Relaxed structures from a DFT study of Ru(EtCp)2 adsorbed on bare Cu(111)

They can include metastable forms and reference structures, such as a clean host or a free molecule. Learned potentials proposed many of the starting structures, and made any amorphous part.

A slab (C14Cu108H18Ru), relaxed in r2SCAN+rVV10 with the first 54 atoms held:
141
Lattice="13.0813 0 0 -6.5407 11.3288 0 0 0 30" pbc="T T F"
Cu 2.907 0 5
Cu 7.267 0 5
Cu 11.628 0 5
Cu 0.727 1.259 5
Cu 5.087 1.259 5
Cu 9.448 1.259 5
Cu -1.454 2.518 5
Cu 2.907 2.518 5
Cu 7.267 2.518 5
Cu 0.727 3.776 5
Cu 5.087 3.776 5
Cu 9.448 3.776 5
Cu -1.454 5.035 5
Cu 2.907 5.035 5
Cu 7.267 5.035 5
Cu -3.634 6.294 5
Cu 0.727 6.294 5
Cu 5.087 6.294 5
Cu -1.454 7.553 5
Cu 2.907 7.553 5
Cu 7.267 7.553 5
Cu -3.634 8.811 5
Cu 0.727 8.811 5
Cu 5.087 8.811 5
Cu -5.814 10.07 5
Cu -1.454 10.07 5
Cu 2.907 10.07 5
Cu 1.454 0 7.056
Cu 5.814 0 7.056
Cu 10.174 0 7.056
Cu -0.727 1.259 7.056
Cu 3.634 1.259 7.056
Cu 7.994 1.259 7.056
Cu 1.454 2.518 7.056
Cu 5.814 2.518 7.056
Cu 10.174 2.518 7.056
Cu -0.727 3.776 7.056
Cu 3.634 3.776 7.056
Cu 7.994 3.776 7.056
Cu -2.907 5.035 7.056
Cu 1.454 5.035 7.056
Cu 5.814 5.035 7.056
Cu -0.727 6.294 7.056
Cu 3.634 6.294 7.056
Cu 7.994 6.294 7.056
Cu -2.907 7.553 7.056
Cu 1.454 7.553 7.056
Cu 5.814 7.553 7.056
Cu -5.087 8.811 7.056
Cu -0.727 8.811 7.056
Cu 3.634 8.811 7.056
Cu -2.907 10.07 7.056
Cu 1.454 10.07 7.056
Cu 5.814 10.07 7.056
Cu 2.171 1.242 9.099
Cu 6.531 1.247 9.101
Cu 10.891 1.248 9.095
Cu -0.01 2.501 9.098
Cu 4.351 2.502 9.097
Cu 8.712 2.507 9.1
Cu 2.17 3.758 9.094
Cu 6.534 3.762 9.097
Cu 10.894 3.763 9.1
Cu -0.008 5.02 9.097
Cu 4.353 5.02 9.1
Cu 8.717 5.022 9.098
Cu -2.186 6.281 9.1
Cu 2.173 6.281 9.104
Cu 6.534 6.28 9.101
Cu -0.01 7.54 9.096
Cu 4.356 7.54 9.125
Cu 8.718 7.54 9.097
Cu -2.186 8.799 9.1
Cu 2.173 8.797 9.101
Cu 6.529 8.798 9.11
Cu -4.365 10.056 9.096
Cu -0.009 10.06 9.097
Cu 4.355 10.053 9.106
Cu -2.188 11.315 9.1
Cu 2.17 11.322 9.093
Cu 6.534 11.317 9.095
Cu 0.717 1.242 11.142
Cu 5.075 1.236 11.141
Cu 9.436 1.243 11.139
Cu 2.895 2.491 11.136
Cu 7.258 2.495 11.142
Cu 11.617 2.5 11.142
Cu 5.08 3.742 11.133
Cu 0.71 3.752 11.133
Cu 9.439 3.755 11.141
Cu -1.466 5.014 11.14
Cu 2.89 5.002 11.121
Cu 7.267 5.003 11.134
Cu 5.09 6.248 11.141
Cu 0.703 6.274 11.131
Cu 9.44 6.272 11.14
Cu -1.468 7.534 11.141
Cu 2.883 7.535 11.148
Cu 7.27 7.53 11.126
Cu -3.643 8.793 11.139
Cu 0.704 8.795 11.132
Cu -1.467 10.051 11.141
Cu 2.882 10.068 11.115
Cu 7.267 10.062 11.129
Cu -3.643 11.31 11.141
Cu 0.712 11.312 11.141
Cu 5.079 11.325 11.125
Cu 5.079 8.801 11.172
H 2.711 4.876 13.372
H 4.768 9.746 13.653
C 4.665 8.676 13.775
H 0.915 6.519 13.88
C 5.737 7.732 13.927
C 3.424 7.955 13.905
H 6.793 7.959 13.888
H 2.437 8.393 13.864
C 5.156 6.441 14.144
C 3.726 6.571 14.154
C 2.75 5.453 14.319
H 5.7 5.52 14.292
C 1.342 5.899 14.674
H 0.683 5.039 14.801
H 3.138 4.749 15.06
H 2.452 10.35 15.401
H 1.34 6.484 15.597
Ru 4.555 7.794 15.756
C 2.157 10.63 16.414
H 1.166 11.082 16.37
H 9.395 0.065 16.764
H 1.398 8.696 16.997
H 4.993 10.323 17.137
C 4.777 9.283 17.331
C 2.156 9.412 17.331
C 3.471 8.702 17.419
C 5.749 8.254 17.522
H 6.82 8.382 17.506
C 5.052 7.026 17.734
C 3.652 7.302 17.671
H 2.858 6.581 17.795
H 5.504 6.062 17.909
H 1.858 9.718 18.341

A slab (C14Cu108H18Ru), relaxed in r2SCAN+rVV10 with the first 54 atoms held:
141
Lattice="13.0813 0 0 -6.5407 11.3288 0 0 0 30" pbc="T T F"
Cu 2.907 0 5
Cu 7.267 0 5
Cu 11.628 0 5
Cu 0.727 1.259 5
Cu 5.087 1.259 5
Cu 9.448 1.259 5
Cu -1.454 2.518 5
Cu 2.907 2.518 5
Cu 7.267 2.518 5
Cu 0.727 3.776 5
Cu 5.087 3.776 5
Cu 9.448 3.776 5
Cu -1.454 5.035 5
Cu 2.907 5.035 5
Cu 7.267 5.035 5
Cu -3.634 6.294 5
Cu 0.727 6.294 5
Cu 5.087 6.294 5
Cu -1.454 7.553 5
Cu 2.907 7.553 5
Cu 7.267 7.553 5
Cu -3.634 8.811 5
Cu 0.727 8.811 5
Cu 5.087 8.811 5
Cu -5.814 10.07 5
Cu -1.454 10.07 5
Cu 2.907 10.07 5
Cu 1.454 0 7.056
Cu 5.814 0 7.056
Cu 10.174 0 7.056
Cu -0.727 1.259 7.056
Cu 3.634 1.259 7.056
Cu 7.994 1.259 7.056
Cu 1.454 2.518 7.056
Cu 5.814 2.518 7.056
Cu 10.174 2.518 7.056
Cu -0.727 3.776 7.056
Cu 3.634 3.776 7.056
Cu 7.994 3.776 7.056
Cu -2.907 5.035 7.056
Cu 1.454 5.035 7.056
Cu 5.814 5.035 7.056
Cu -0.727 6.294 7.056
Cu 3.634 6.294 7.056
Cu 7.994 6.294 7.056
Cu -2.907 7.553 7.056
Cu 1.454 7.553 7.056
Cu 5.814 7.553 7.056
Cu -5.087 8.811 7.056
Cu -0.727 8.811 7.056
Cu 3.634 8.811 7.056
Cu -2.907 10.07 7.056
Cu 1.454 10.07 7.056
Cu 5.814 10.07 7.056
Cu 2.171 1.244 9.1
Cu 6.531 1.248 9.1
Cu 10.892 1.248 9.098
Cu -0.009 2.503 9.1
Cu 4.349 2.502 9.097
Cu 8.712 2.506 9.1
Cu 2.17 3.759 9.095
Cu 6.533 3.761 9.096
Cu 10.894 3.763 9.1
Cu -0.008 5.018 9.095
Cu 4.354 5.022 9.102
Cu 8.716 5.022 9.096
Cu -2.184 6.28 9.098
Cu 2.175 6.285 9.107
Cu 6.532 6.28 9.104
Cu -0.008 7.54 9.095
Cu 4.352 7.538 9.126
Cu 8.719 7.54 9.094
Cu -2.184 8.799 9.098
Cu 2.175 8.796 9.106
Cu 6.533 8.8 9.103
Cu -4.366 10.057 9.097
Cu -0.009 10.061 9.096
Cu 4.353 10.059 9.1
Cu -2.188 11.316 9.1
Cu 2.17 11.321 9.095
Cu 6.533 11.319 9.096
Cu 0.716 1.243 11.144
Cu 5.075 1.237 11.141
Cu 9.436 1.243 11.14
Cu 2.895 2.495 11.142
Cu 7.257 2.495 11.141
Cu 11.617 2.499 11.142
Cu 5.079 3.741 11.131
Cu 0.713 3.755 11.14
Cu 9.439 3.755 11.14
Cu -1.466 5.013 11.14
Cu 2.888 5.001 11.12
Cu 7.266 5.004 11.13
Cu 0.7 6.271 11.126
Cu 9.443 6.271 11.134
Cu -1.468 7.533 11.14
Cu 7.271 7.534 11.12
Cu -3.639 8.797 11.133
Cu 0.701 8.796 11.127
Cu 5.082 8.811 11.143
Cu -1.467 10.053 11.141
Cu 2.889 10.068 11.122
Cu 7.263 10.065 11.132
Cu -3.644 11.312 11.142
Cu 0.712 11.312 11.139
Cu 5.079 11.322 11.136
Cu 5.087 6.255 11.152
Cu 2.883 7.537 11.166
H 7.453 7.677 13.296
H 2.699 5.747 13.756
C 3.447 6.523 13.843
H 2.231 8.417 13.794
C 3.199 7.939 13.852
H 5.368 5.371 14.03
C 4.861 6.325 13.991
C 4.461 8.604 14.018
C 5.494 7.61 14.123
H 4.601 9.673 14.082
H 7.011 9.996 14.057
C 6.961 7.841 14.278
C 7.33 9.23 14.771
H 7.377 7.068 14.931
H -4.671 9.324 14.885
H 3.988 4.018 15.711
H 6.854 9.442 15.732
Ru 4.08 7.335 15.756
H 4.512 2.716 16.788
C 4.052 3.704 16.755
H 3.035 3.608 17.137
H 5.897 4.723 17.218
H 2.112 5.835 17.299
C 2.953 6.499 17.424
H 1.989 8.521 17.419
C 4.325 6.102 17.538
C 2.885 7.925 17.485
C 4.862 4.705 17.57
C 4.214 8.422 17.64
C 5.099 7.301 17.673
H 4.499 9.46 17.716
H 6.173 7.341 17.782
H 4.902 4.373 18.616

A slab (C14Cu108H18Ru), relaxed in r2SCAN+rVV10 with the first 54 atoms held:
141
Lattice="13.0813 0 0 -6.5407 11.3288 0 0 0 30" pbc="T T F"
Cu 2.907 0 5
Cu 7.267 0 5
Cu 11.628 0 5
Cu 0.727 1.259 5
Cu 5.087 1.259 5
Cu 9.448 1.259 5
Cu -1.454 2.518 5
Cu 2.907 2.518 5
Cu 7.267 2.518 5
Cu 0.727 3.776 5
Cu 5.087 3.776 5
Cu 9.448 3.776 5
Cu -1.454 5.035 5
Cu 2.907 5.035 5
Cu 7.267 5.035 5
Cu -3.634 6.294 5
Cu 0.727 6.294 5
Cu 5.087 6.294 5
Cu -1.454 7.553 5
Cu 2.907 7.553 5
Cu 7.267 7.553 5
Cu -3.634 8.811 5
Cu 0.727 8.811 5
Cu 5.087 8.811 5
Cu -5.814 10.07 5
Cu -1.454 10.07 5
Cu 2.907 10.07 5
Cu 1.454 0 7.056
Cu 5.814 0 7.056
Cu 10.174 0 7.056
Cu -0.727 1.259 7.056
Cu 3.634 1.259 7.056
Cu 7.994 1.259 7.056
Cu 1.454 2.518 7.056
Cu 5.814 2.518 7.056
Cu 10.174 2.518 7.056
Cu -0.727 3.776 7.056
Cu 3.634 3.776 7.056
Cu 7.994 3.776 7.056
Cu -2.907 5.035 7.056
Cu 1.454 5.035 7.056
Cu 5.814 5.035 7.056
Cu -0.727 6.294 7.056
Cu 3.634 6.294 7.056
Cu 7.994 6.294 7.056
Cu -2.907 7.553 7.056
Cu 1.454 7.553 7.056
Cu 5.814 7.553 7.056
Cu -5.087 8.811 7.056
Cu -0.727 8.811 7.056
Cu 3.634 8.811 7.056
Cu -2.907 10.07 7.056
Cu 1.454 10.07 7.056
Cu 5.814 10.07 7.056
Cu 2.171 1.244 9.101
Cu 6.531 1.248 9.1
Cu 10.892 1.249 9.097
Cu -0.009 2.503 9.1
Cu 4.35 2.502 9.097
Cu 8.712 2.506 9.1
Cu 2.17 3.759 9.094
Cu 6.533 3.76 9.096
Cu 10.894 3.763 9.1
Cu -0.007 5.018 9.095
Cu 4.353 5.022 9.101
Cu 8.716 5.022 9.096
Cu -2.184 6.28 9.098
Cu 2.175 6.284 9.106
Cu 6.532 6.28 9.103
Cu -0.008 7.539 9.095
Cu 4.353 7.54 9.126
Cu 8.719 7.54 9.094
Cu -2.184 8.799 9.098
Cu 2.175 8.795 9.106
Cu 6.533 8.8 9.104
Cu -4.366 10.058 9.097
Cu -0.008 10.06 9.096
Cu 4.354 10.058 9.101
Cu -2.188 11.316 9.1
Cu 2.17 11.321 9.095
Cu 6.534 11.319 9.096
Cu 0.717 1.243 11.144
Cu 5.075 1.238 11.141
Cu 9.437 1.243 11.14
Cu 2.895 2.495 11.142
Cu 7.257 2.495 11.141
Cu 11.617 2.5 11.142
Cu 5.079 3.743 11.132
Cu 0.713 3.755 11.14
Cu 9.439 3.755 11.14
Cu -1.465 5.013 11.14
Cu 2.888 5 11.12
Cu 7.264 5.003 11.129
Cu 0.702 6.271 11.127
Cu 5.084 6.256 11.149
Cu 9.444 6.27 11.132
Cu -1.467 7.533 11.14
Cu 7.271 7.532 11.119
Cu -3.638 8.796 11.132
Cu 0.701 8.795 11.127
Cu 5.085 8.812 11.149
Cu -1.466 10.053 11.141
Cu 2.889 10.067 11.12
Cu 7.265 10.064 11.132
Cu -3.643 11.312 11.142
Cu 0.713 11.312 11.139
Cu 5.08 11.324 11.134
Cu 2.885 7.535 11.164
H 7.502 7.452 13.28
H 2.562 6.072 13.785
H 2.406 8.779 13.804
C 3.394 6.758 13.86
C 3.311 8.192 13.866
H 5.171 5.393 14.042
C 4.777 6.399 14.002
C 4.642 8.709 14.014
C 5.554 7.603 14.121
H 4.905 9.755 14.074
H 7.332 9.802 14.062
C 7.039 7.665 14.268
C 7.567 8.998 14.767
H 7.37 6.844 14.91
H -4.429 8.969 14.871
H 7.128 9.255 15.734
H 3.83 4.185 15.801
Ru 4.132 7.503 15.765
C 3.926 3.884 16.846
H 4.348 2.879 16.876
H 5.83 4.826 17.228
H 2.922 3.833 17.271
H 2.109 6.12 17.347
H 2.115 8.81 17.429
C 2.982 6.745 17.454
C 2.983 8.173 17.495
C 4.806 4.864 17.612
C 4.335 6.284 17.562
C 4.336 8.608 17.632
C 5.166 7.446 17.673
H 4.67 9.632 17.689
H 6.242 7.436 17.771
H 4.865 4.554 18.663

A slab (C14Cu108H18Ru), relaxed in r2SCAN+rVV10 with the first 54 atoms held:
141
Lattice="13.0813 0 0 -6.5407 11.3288 0 0 0 30" pbc="T T F"
Cu 2.907 0 5
Cu 7.267 0 5
Cu 11.628 0 5
Cu 0.727 1.259 5
Cu 5.087 1.259 5
Cu 9.448 1.259 5
Cu -1.454 2.518 5
Cu 2.907 2.518 5
Cu 7.267 2.518 5
Cu 0.727 3.776 5
Cu 5.087 3.776 5
Cu 9.448 3.776 5
Cu -1.454 5.035 5
Cu 2.907 5.035 5
Cu 7.267 5.035 5
Cu -3.634 6.294 5
Cu 0.727 6.294 5
Cu 5.087 6.294 5
Cu -1.454 7.553 5
Cu 2.907 7.553 5
Cu 7.267 7.553 5
Cu -3.634 8.811 5
Cu 0.727 8.811 5
Cu 5.087 8.811 5
Cu -5.814 10.07 5
Cu -1.454 10.07 5
Cu 2.907 10.07 5
Cu 1.454 0 7.056
Cu 5.814 0 7.056
Cu 10.174 0 7.056
Cu -0.727 1.259 7.056
Cu 3.634 1.259 7.056
Cu 7.994 1.259 7.056
Cu 1.454 2.518 7.056
Cu 5.814 2.518 7.056
Cu 10.174 2.518 7.056
Cu -0.727 3.776 7.056
Cu 3.634 3.776 7.056
Cu 7.994 3.776 7.056
Cu -2.907 5.035 7.056
Cu 1.454 5.035 7.056
Cu 5.814 5.035 7.056
Cu -0.727 6.294 7.056
Cu 3.634 6.294 7.056
Cu 7.994 6.294 7.056
Cu -2.907 7.553 7.056
Cu 1.454 7.553 7.056
Cu 5.814 7.553 7.056
Cu -5.087 8.811 7.056
Cu -0.727 8.811 7.056
Cu 3.634 8.811 7.056
Cu -2.907 10.07 7.056
Cu 1.454 10.07 7.056
Cu 5.814 10.07 7.056
Cu 2.176 1.246 9.097
Cu 6.533 1.242 9.095
Cu 10.894 1.245 9.102
Cu -0.008 2.503 9.104
Cu 4.356 2.504 9.099
Cu 8.715 2.508 9.108
Cu 2.178 3.763 9.095
Cu 6.532 3.764 9.095
Cu 10.892 3.761 9.125
Cu -0.008 5.023 9.102
Cu 4.356 5.023 9.098
Cu 8.716 5.019 9.107
Cu -2.188 6.282 9.099
Cu 2.174 6.281 9.097
Cu 6.532 6.285 9.096
Cu -0.008 7.542 9.096
Cu 4.352 7.54 9.1
Cu 8.71 7.544 9.095
Cu -2.19 8.801 9.098
Cu 2.171 8.796 9.1
Cu 6.531 8.8 9.1
Cu -4.369 10.059 9.1
Cu -0.009 10.055 9.099
Cu 4.35 10.054 9.097
Cu -2.187 11.316 9.1
Cu 2.17 11.312 9.095
Cu 6.534 11.314 9.096
Cu 0.726 1.228 11.132
Cu 5.075 1.237 11.14
Cu 9.43 1.225 11.122
Cu 2.901 2.495 11.135
Cu 7.24 2.495 11.127
Cu 0.729 3.758 11.122
Cu 5.073 3.757 11.14
Cu -1.46 5.032 11.14
Cu 2.901 5.02 11.133
Cu 7.242 5.02 11.127
Cu 0.721 6.287 11.131
Cu 5.073 6.276 11.141
Cu 9.43 6.291 11.123
Cu -1.462 7.544 11.136
Cu 2.896 7.535 11.141
Cu 7.253 7.535 11.139
Cu -3.645 8.795 11.14
Cu 0.716 8.795 11.143
Cu 5.075 8.789 11.141
Cu 2.895 10.047 11.141
Cu 7.258 10.047 11.141
Cu -1.464 10.051 11.141
Cu -3.642 11.307 11.14
Cu 0.713 11.307 11.139
Cu 5.08 11.293 11.13
Cu 11.63 2.478 11.151
Cu 9.425 3.761 11.169
H 0.909 3.918 13.331
H 9.332 1.809 13.777
C 9.722 4.025 13.849
H 8.733 4.455 13.78
C 10.039 2.623 13.861
H 0.356 6.26 13.929
C 11.458 2.498 14.028
C -2.133 4.753 14.019
H 12.006 1.567 14.081
C -1.053 3.812 14.142
H -2.045 5.828 14.068
C 0.4 4.124 14.296
C 0.694 5.559 14.699
H 1.766 5.714 14.829
H 0.85 3.418 15
H 0.186 5.816 15.633
Ru 10.609 3.499 15.772
H 0.34 1.669 16.453
H 8.45 2.285 17.317
C 9.368 2.839 17.439
H 0.516 4.043 17.396
H 8.685 4.972 17.403
C 0.593 1.886 17.492
C 9.492 4.261 17.484
H 10.909 1.226 17.57
H 1.679 1.882 17.589
C 10.674 2.279 17.574
C -2.205 4.573 17.645
C -1.462 3.349 17.704
H -1.783 5.564 17.712
C 0.013 3.227 17.925
H 0.204 1.07 18.105
H 0.222 3.386 18.99

A slab (C14Cu108H18Ru), relaxed in rev-vdW-DF2 with the first 54 atoms held:
141
Lattice="13.2553 0 0 -6.6277 11.4794 0 0 0 30.399" pbc="T T F"
Cu 2.946 0 5.066
Cu 7.364 0 5.066
Cu 11.783 0 5.066
Cu 0.737 1.276 5.066
Cu 5.155 1.276 5.066
Cu 9.574 1.276 5.066
Cu -1.473 2.551 5.066
Cu 2.946 2.551 5.066
Cu 7.364 2.551 5.066
Cu 0.737 3.826 5.066
Cu 5.155 3.826 5.066
Cu 9.574 3.826 5.066
Cu -1.473 5.102 5.066
Cu 2.946 5.102 5.066
Cu 7.364 5.102 5.066
Cu -3.682 6.378 5.066
Cu 0.737 6.378 5.066
Cu 5.155 6.378 5.066
Cu -1.473 7.654 5.066
Cu 2.946 7.654 5.066
Cu 7.364 7.654 5.066
Cu -3.682 8.928 5.066
Cu 0.737 8.928 5.066
Cu 5.155 8.928 5.066
Cu -5.891 10.204 5.066
Cu -1.473 10.204 5.066
Cu 2.946 10.204 5.066
Cu 1.473 0 7.15
Cu 5.891 0 7.15
Cu 10.309 0 7.15
Cu -0.737 1.276 7.15
Cu 3.682 1.276 7.15
Cu 8.1 1.276 7.15
Cu 1.473 2.551 7.15
Cu 5.891 2.551 7.15
Cu 10.309 2.551 7.15
Cu -0.737 3.826 7.15
Cu 3.682 3.826 7.15
Cu 8.1 3.826 7.15
Cu -2.946 5.102 7.15
Cu 1.473 5.102 7.15
Cu 5.891 5.102 7.15
Cu -0.737 6.378 7.15
Cu 3.682 6.378 7.15
Cu 8.1 6.378 7.15
Cu -2.946 7.654 7.15
Cu 1.473 7.654 7.15
Cu 5.891 7.654 7.15
Cu -5.155 8.928 7.15
Cu -0.737 8.928 7.15
Cu 3.682 8.928 7.15
Cu -2.946 10.204 7.15
Cu 1.473 10.204 7.15
Cu 5.891 10.204 7.15
Cu 2.198 1.255 9.219
Cu 6.616 1.259 9.22
Cu 11.033 1.26 9.216
Cu -0.012 2.53 9.218
Cu 4.407 2.532 9.218
Cu 8.826 2.535 9.219
Cu 2.196 3.804 9.214
Cu 6.619 3.808 9.218
Cu 11.036 3.808 9.219
Cu -0.011 5.082 9.216
Cu 4.409 5.082 9.217
Cu 8.829 5.085 9.219
Cu -2.218 6.36 9.22
Cu 2.2 6.361 9.223
Cu 6.62 6.359 9.218
Cu -0.013 7.636 9.215
Cu 4.408 7.635 9.237
Cu 8.83 7.636 9.217
Cu -2.218 8.911 9.22
Cu 2.199 8.908 9.22
Cu 6.616 8.91 9.225
Cu -4.426 10.185 9.217
Cu -0.011 10.189 9.217
Cu 4.41 10.184 9.221
Cu -2.22 11.461 9.22
Cu 2.196 11.468 9.212
Cu 6.619 11.462 9.216
Cu 0.721 1.249 11.292
Cu 5.138 1.246 11.29
Cu 9.557 1.251 11.29
Cu 2.929 2.518 11.287
Cu 7.349 2.522 11.291
Cu 11.767 2.525 11.291
Cu 0.717 3.796 11.283
Cu 5.143 3.79 11.286
Cu 9.559 3.798 11.29
Cu -1.49 5.074 11.289
Cu 2.928 5.062 11.271
Cu 7.355 5.068 11.289
Cu 0.711 6.349 11.279
Cu 5.151 6.331 11.283
Cu 9.56 6.35 11.291
Cu -1.491 7.626 11.291
Cu 2.922 7.625 11.301
Cu 7.357 7.623 11.28
Cu -3.697 8.901 11.29
Cu 0.711 8.904 11.281
Cu 5.143 8.906 11.303
Cu -1.49 10.177 11.291
Cu 2.919 10.193 11.26
Cu 7.355 10.183 11.284
Cu -3.697 11.452 11.291
Cu 0.718 11.454 11.292
Cu 5.142 11.463 11.277
H 2.835 4.87 13.625
H 4.47 9.881 13.843
H 2.248 8.322 13.995
C 4.454 8.807 14.027
H 0.874 6.339 14.13
C 3.274 7.978 14.113
C 5.597 7.973 14.292
H 6.636 8.295 14.294
C 3.683 6.637 14.454
C 5.12 6.644 14.545
C 2.804 5.432 14.588
H 5.739 5.777 14.768
C 1.348 5.739 14.924
H 0.766 4.811 15.019
H 3.242 4.748 15.334
H 1.967 10.342 15.358
H 1.27 6.302 15.866
Ru 4.287 8.017 16.044
H 0.567 11.03 16.216
C 1.595 10.663 16.343
H 8.84 0.033 16.672
H 0.96 8.707 17.023
C 1.64 9.512 17.348
H 4.408 10.665 17.287
C 4.265 9.616 17.532
C 3.004 8.924 17.567
C 3.286 7.559 17.926
C 5.307 8.688 17.859
H 6.369 8.913 17.914
H 2.543 6.774 18.05
C 4.701 7.413 18.104
H 1.252 9.864 18.321
H 5.221 6.5 18.382

A slab (C14Cu108H18Ru), relaxed in vdW-DF2 with the first 54 atoms held:
141
Lattice="13.7917 0 0 -6.8958 11.9439 0 0 0 31.629" pbc="T T F"
Cu 3.065 0 5.271
Cu 7.662 0 5.271
Cu 12.259 0 5.271
Cu 0.766 1.327 5.271
Cu 5.363 1.327 5.271
Cu 9.961 1.327 5.271
Cu -1.533 2.655 5.271
Cu 3.065 2.655 5.271
Cu 7.662 2.655 5.271
Cu 0.767 3.981 5.271
Cu 5.363 3.981 5.271
Cu 9.961 3.981 5.271
Cu -1.533 5.308 5.271
Cu 3.065 5.308 5.271
Cu 7.662 5.308 5.271
Cu -3.831 6.636 5.271
Cu 0.766 6.636 5.271
Cu 5.363 6.636 5.271
Cu -1.533 7.963 5.271
Cu 3.065 7.963 5.271
Cu 7.662 7.963 5.271
Cu -3.831 9.289 5.271
Cu 0.767 9.289 5.271
Cu 5.363 9.289 5.271
Cu -6.13 10.617 5.271
Cu -1.533 10.617 5.271
Cu 3.065 10.617 5.271
Cu 1.533 0 7.439
Cu 6.13 0 7.439
Cu 10.726 0 7.439
Cu -0.766 1.327 7.439
Cu 3.831 1.327 7.439
Cu 8.428 1.327 7.439
Cu 1.533 2.655 7.439
Cu 6.13 2.655 7.439
Cu 10.726 2.655 7.439
Cu -0.766 3.981 7.439
Cu 3.831 3.981 7.439
Cu 8.428 3.981 7.439
Cu -3.065 5.308 7.439
Cu 1.533 5.308 7.439
Cu 6.13 5.308 7.439
Cu -0.767 6.636 7.439
Cu 3.831 6.636 7.439
Cu 8.428 6.636 7.439
Cu -3.065 7.963 7.439
Cu 1.533 7.963 7.439
Cu 6.13 7.963 7.439
Cu -5.363 9.289 7.439
Cu -0.767 9.289 7.439
Cu 3.831 9.289 7.439
Cu -3.065 10.617 7.439
Cu 1.533 10.617 7.439
Cu 6.13 10.617 7.439
Cu 2.282 1.297 9.59
Cu 6.879 1.3 9.591
Cu 11.476 1.301 9.588
Cu -0.018 2.624 9.589
Cu 4.581 2.626 9.589
Cu 9.178 2.628 9.59
Cu 2.28 3.95 9.586
Cu 6.881 3.954 9.589
Cu 11.477 3.954 9.59
Cu -0.017 5.279 9.587
Cu 4.582 5.279 9.587
Cu 9.179 5.281 9.59
Cu -2.314 6.608 9.591
Cu 2.281 6.606 9.588
Cu 6.883 6.608 9.588
Cu -0.018 7.936 9.587
Cu 4.582 7.935 9.595
Cu 9.181 7.935 9.589
Cu -2.314 9.262 9.591
Cu 2.281 9.262 9.586
Cu 6.882 9.262 9.589
Cu -4.612 10.589 9.589
Cu -0.017 10.591 9.588
Cu 4.582 10.59 9.587
Cu -2.315 11.916 9.591
Cu 2.279 11.921 9.585
Cu 6.881 11.916 9.588
Cu 3.04 2.609 11.749
Cu 0.739 3.938 11.747
Cu 5.342 3.936 11.749
Cu 3.04 5.26 11.735
Cu 0.736 6.595 11.743
Cu 5.347 6.585 11.741
Cu 3.035 7.922 11.737
Cu 7.642 7.92 11.748
Cu 0.737 9.25 11.746
Cu 5.346 9.253 11.74
Cu 3.035 10.586 11.728
Cu 7.641 10.578 11.749
Cu 5.341 11.908 11.744
Cu 0.742 1.286 11.753
Cu 5.339 1.285 11.751
Cu 9.936 1.287 11.752
Cu 7.638 2.612 11.752
Cu 12.235 2.613 11.752
Cu 9.937 3.94 11.751
Cu -1.557 5.267 11.752
Cu 7.641 5.265 11.752
Cu 9.937 6.594 11.752
Cu -1.557 7.922 11.753
Cu -3.855 9.248 11.752
Cu -1.557 10.576 11.752
Cu -3.855 11.902 11.752
Cu 0.741 11.903 11.754
H 3.017 5.285 14.333
H 4.486 10.302 14.75
H 2.325 8.681 14.8
H 0.976 6.638 14.901
C 4.496 9.241 14.944
C 3.346 8.374 14.97
C 5.658 8.44 15.217
H 6.677 8.791 15.249
C 2.947 5.779 15.317
C 3.787 7.034 15.276
C 5.221 7.087 15.418
C 1.458 5.999 15.647
H 5.858 6.241 15.628
H 0.925 5.045 15.654
H 3.39 5.077 16.032
H 1.623 10.481 16.428
H 1.339 6.47 16.626
Ru 4.286 8.389 17.01
C 1.292 10.776 17.426
H 0.243 11.072 17.366
H 1.868 11.654 17.726
H 0.851 8.768 18.118
C 1.468 9.617 18.43
H 4.141 11 18.441
C 2.891 9.138 18.616
C 4.088 9.94 18.629
C 3.286 7.789 18.931
C 5.204 9.092 18.945
H 2.617 6.946 19.018
H 6.231 9.406 19.036
C 4.707 7.759 19.132
H 5.295 6.893 19.391
H 1.079 9.933 19.407

The free adsorbate (C14H18Ru), relaxed in rev-vdW-DF2:
33
C14H18Ru
Ru 1.029 -0.058 0.03
C 1.622 -1.464 -1.53
C 0.198 -1.275 -1.593
C -0.833 -2.362 -1.495
C -2.19 -1.902 -0.964
C -0.03 0.117 -1.874
C 1.24 0.776 -1.977
C 2.264 -0.205 -1.767
H 2.122 -2.411 -1.342
H -0.969 -2.808 -2.497
H -0.435 -3.167 -0.856
H -2.084 -1.452 0.033
H -2.89 -2.746 -0.893
H -2.646 -1.149 -1.624
H -1.001 0.589 -2
H 1.398 1.83 -2.189
H 3.335 -0.025 -1.787
C 1.208 1.469 1.582
C -0.085 0.849 1.686
C -1.422 1.53 1.632
C -1.472 2.756 0.723
C 0.138 -0.544 1.962
C 1.55 -0.781 2.023
C 2.213 0.468 1.788
H 1.396 2.521 1.384
H -2.179 0.795 1.31
H -1.707 1.827 2.659
H -1.188 2.487 -0.305
H -0.782 3.541 1.066
H -2.482 3.189 0.704
H -0.641 -1.289 2.116
H 2.032 -1.734 2.222
H 3.288 0.628 1.775
